Relaxed surfaces of PdV2O6 (P-1)

Miller indices refer to the conventional cell with roughly a = 4.9 Å, b = 3.6 Å, c = 6.7 Å, alpha = 94.0°, beta = 111.0°, gamma = 71.5°. A slab's termination, or an adsorbate's site, needn't be the most stable one. Unless it was free, the lattice is the bulk crystal's, which may come from another functional.

A (010) slab with H2O added as an adsorbate (2 H, 37 O, 6 Pd and 12 V atoms), relaxed in r2SCAN+U with the first 18 atoms held:
57
Lattice="2.6385 6.1644 0 -7.1809 6.1644 0 0 0 23.5255" pbc="T T F"
O -5.897 8.897 6.05
O -0.987 8.9 6.052
O 0.877 5.391 6.246
O -4.032 5.394 6.252
V 0.174 3.98 6.757
V -2.096 10.146 6.759
O -1.531 4.331 6.902
O -3.801 10.498 6.898
O -1.067 1.775 7.002
Pd -2.39 6.172 6.99
Pd 2.519 6.171 6.986
O -3.337 7.94 7.001
V -4.908 8.422 7.484
V 0.004 8.424 7.486
O -5.7 7 7.824
O -0.788 7.002 7.825
O -4.053 3.649 8.308
O 0.86 3.649 8.303
O -4.394 8.893 9.34
O -2.122 2.721 9.389
O -2.71 5.411 9.805
O 2.169 5.416 9.823
V -3.503 3.999 10.146
V 1.381 3.998 10.127
O -1.938 8.005 10.399
O 0.317 1.854 10.473
Pd -5.992 6.214 10.512
Pd -1.069 6.212 10.527
O -5.119 4.413 10.589
O -0.205 4.415 10.632
V -1.285 2.272 10.95
V -3.539 8.421 10.851
O -4.324 7.005 11.18
O 0.567 7.016 11.263
O -4.926 9.672 11.638
O -2.692 3.539 11.676
O -2.985 8.758 12.702
O -0.797 2.654 12.808
O -1.404 5.427 13.242
O -3.642 11.529 13.159
V -4.471 10.128 13.474
V -2.159 3.979 13.595
O -5.56 7.999 13.866
O 1.153 4.459 13.975
Pd -4.677 6.185 13.961
Pd 0.218 6.238 14.044
O -3.784 4.395 14.07
O -0.654 8.052 14.178
V -2.353 8.433 14.258
V 0.001 2.257 14.352
O -3.07 7.015 14.736
O -0.756 0.85 14.77
O -1.246 3.532 15.019
O -3.593 9.617 14.977
H -5.292 9.131 16.021
O 0.954 2.75 16.209
H 0.534 3.556 16.534

A (010) slab with NH3 added as an adsorbate (3 H, 1 N, 36 O, 6 Pd and 12 V atoms), relaxed in r2SCAN+U with the first 18 atoms held:
58
Lattice="2.6385 6.1644 0 -7.1809 6.1644 0 0 0 23.5255" pbc="T T F"
O -5.897 8.897 6.05
O -0.987 8.9 6.052
O 0.877 5.391 6.246
O -4.032 5.394 6.252
V 0.174 3.98 6.757
V -2.096 10.146 6.759
O -1.531 4.331 6.902
O -3.801 10.498 6.898
O -1.067 1.775 7.002
Pd -2.39 6.172 6.99
Pd 2.519 6.171 6.986
O -3.337 7.94 7.001
V -4.908 8.422 7.484
V 0.004 8.424 7.486
O -5.7 7 7.824
O -0.788 7.002 7.825
O -4.053 3.649 8.308
O 0.86 3.649 8.303
O -2.124 2.731 9.34
O -4.394 8.883 9.388
O -2.742 5.412 9.831
O 2.201 5.412 9.8
V -3.532 3.994 10.133
V 1.409 3.999 10.141
O 0.333 1.838 10.392
Pd -5.978 6.212 10.524
Pd -1.083 6.211 10.511
O -1.954 8.018 10.474
O -5.117 4.415 10.633
O -0.209 4.409 10.588
V -1.266 2.255 10.847
V -3.556 8.437 10.954
O 0.586 7.002 11.173
O -4.344 7.017 11.266
O -2.659 3.503 11.648
O -4.963 9.705 11.669
O -0.716 2.58 12.697
O -3.07 8.829 12.808
O -6.293 5.436 13.232
O -1.378 5.357 13.163
V -2.192 3.95 13.483
V -4.418 10.153 13.582
O -0.649 7.989 13.867
O -3.747 4.435 14.018
O 1.131 4.392 14.047
Pd 0.234 6.177 13.953
Pd -4.677 6.226 14.062
V -0.075 2.25 14.247
O -5.56 8.033 14.187
V -2.259 8.422 14.362
O -0.8 0.835 14.739
O -3.013 7.015 14.796
O -1.275 3.449 14.972
O -3.541 9.701 15.011
H -3.045 3.023 16.142
N -1.369 8.887 16.293
H -1.902 9.637 16.715
H -1.367 8.088 16.915

A (010) slab (36 O, 6 Pd and 12 V atoms), relaxed in r2SCAN+U with the first 18 atoms held:
54
Lattice="2.6385 6.1644 0 -7.1809 6.1644 0 0 0 23.5255" pbc="T T F"
O -5.897 8.897 6.05
O -0.987 8.9 6.052
O 0.877 5.391 6.246
O -4.032 5.394 6.252
V 0.174 3.98 6.757
V -2.096 10.146 6.759
O -1.531 4.331 6.902
O -3.801 10.498 6.898
O -1.067 1.775 7.002
Pd -2.39 6.172 6.99
Pd 2.519 6.171 6.986
O -3.337 7.94 7.001
V -4.908 8.422 7.484
V 0.004 8.424 7.486
O -5.7 7 7.824
O -0.788 7.002 7.825
O -4.053 3.649 8.308
O 0.86 3.649 8.303
O -2.122 2.724 9.359
O -4.393 8.887 9.359
O -2.723 5.401 9.823
O 2.187 5.401 9.822
V -3.511 3.986 10.148
V 1.4 3.985 10.146
O 0.332 1.835 10.413
O -1.939 8 10.415
Pd -5.981 6.2 10.515
Pd -1.071 6.2 10.514
O -5.113 4.401 10.617
O -0.203 4.401 10.613
V -1.27 2.251 10.882
V -3.541 8.415 10.882
O -4.329 7 11.208
O 0.581 7 11.206
O -2.658 3.513 11.67
O -4.93 9.678 11.67
O -0.728 2.586 12.723
O -3.001 8.751 12.723
O -6.263 5.4 13.205
O -1.353 5.4 13.205
V -2.145 3.978 13.544
V -4.416 10.142 13.544
O -3.714 4.462 14.027
O 1.196 4.462 14.027
Pd -4.661 6.23 14.04
Pd 0.249 6.23 14.04
O -5.52 8.071 14.128
O -0.611 8.07 14.127
V -0.044 2.256 14.27
V -2.316 8.42 14.271
O -0.748 0.845 14.779
O -3.02 7.009 14.779
O -1.153 3.502 14.977
O -3.424 9.667 14.977
